Relaxed crystal structures

Ra3AsBr3 (Pm-3m), relaxed in r2SCAN+rVV10:
{"group": "Pm-3m", "cell": {"a": 6.775}, "sites": [["Ra", "3c", 0, 0.5, 0.5], ["As", "1b", 0.5, 0.5, 0.5], ["Br", "3d", 0.5, 0, 0]]}

RaBr2 (P42/mnm), relaxed in r2SCAN+rVV10:
{"group": "P4_2/mnm", "cell": {"a": 7.514, "c": 5.186}, "sites": [["Ra", "2a", 0, 0, 0], ["Br", "4f", 0.308, 0.308, 0]]}

Cd3AsAt3 (Pmm2), relaxed in r2SCAN+rVV10:
{"group": "Pmm2", "cell": {"a": 4.545, "b": 9.098, "c": 6.436}, "sites": [["As", "1a", 0, 0, 0], ["Cd", "1c", 0.5, 0, 0.1854], ["Cd", "2g", 0, 0.2262, 0.7652], ["At", "2h", 0.5, 0.2696, 0.4682], ["At", "1b", 0, 0.5, 0.0041]]}

Cd3AsAt3 (Amm2), relaxed in r2SCAN+rVV10:
{"group": "Amm2", "cell": {"a": 4.604, "b": 11.566, "c": 10.458}, "sites": [["As", "2a", 0, 0, 0], ["Cd", "2b", 0.5, 0, 0.1038], ["Cd", "4d", 0, 0.1503, 0.8171], ["At", "4e", 0.5, 0.1868, 0.3164], ["At", "2a", 0, 0, 0.5892]]}

Cd3AsAt3 (Amm2), relaxed in r2SCAN+rVV10:
{"group": "Amm2", "cell": {"a": 4.548, "b": 9.104, "c": 12.97}, "sites": [["As", "2a", 0, 0, 0], ["Cd", "2b", 0.5, 0, 0.0918], ["Cd", "4d", 0, 0.2285, 0.8843], ["At", "4e", 0.5, 0.2663, 0.2342], ["At", "2a", 0, 0.5, 0.0018]]}

Mg2CdAsAt3 (Pmm2), relaxed in r2SCAN+rVV10:
{"group": "Pmm2", "cell": {"a": 4.518, "b": 8.963, "c": 6.467}, "sites": [["As", "1a", 0, 0, 0], ["Cd", "1c", 0.5, 0, 0.1827], ["Mg", "2g", 0, 0.2332, 0.781], ["At", "2h", 0.5, 0.2654, 0.4974], ["At", "1b", 0, 0.5, 0.024]]}

Cd3AsAt3 (Pm), relaxed in r2SCAN+rVV10:
{"group": "Pm", "cell": {"a": 7.837, "b": 4.564, "c": 7.474, "beta": 90.4}, "sites": [["As", "1b", 0.5, 0.5, 0.3755], ["Cd", "1a", 0.6196, 0, 0.469], ["Cd", "1b", 0.4513, 0.5, 0.0358], ["Cd", "1b", 0.199, 0.5, 0.5035], ["At", "1a", 0.9921, 0, 0.3504], ["At", "1a", 0.6529, 0, 0.8759], ["At", "1b", 0.1132, 0.5, 0.8785]]}

Cd3AsAt3 (Amm2), relaxed in r2SCAN:
{"group": "Amm2", "cell": {"a": 4.586, "b": 9.176, "c": 13.178}, "sites": [["As", "2a", 0, 0, 0], ["Cd", "2b", 0.5, 0, 0.0906], ["Cd", "4d", 0, 0.2282, 0.8857], ["At", "4e", 0.5, 0.2619, 0.2374], ["At", "2a", 0, 0.5, 0.0006]]}

HgCd2AsAt3 (Pmm2), relaxed in r2SCAN+rVV10:
{"group": "Pmm2", "cell": {"a": 4.587, "b": 9.078, "c": 6.46}, "sites": [["As", "1a", 0, 0, 0], ["Hg", "1c", 0.5, 0, 0.1624], ["Cd", "2g", 0, 0.2351, 0.7753], ["At", "2h", 0.5, 0.2686, 0.4885], ["At", "1b", 0, 0.5, 0.0317]]}

Cd3AsAt3 (P3m1), relaxed in r2SCAN+rVV10:
{"group": "P3m1", "cell": {"a": 4.457, "c": 14.653}, "sites": [["At", "1a", 0, 0, 0], ["Cd", "1b", "1/3", "2/3", 0.1124], ["As", "1b", "1/3", "2/3", 0.2854], ["Cd", "1c", "2/3", "1/3", 0.2903], ["At", "1c", "2/3", "1/3", 0.526], ["Cd", "1a", 0, 0, 0.6453], ["At", "1b", "1/3", "2/3", 0.7641]]}
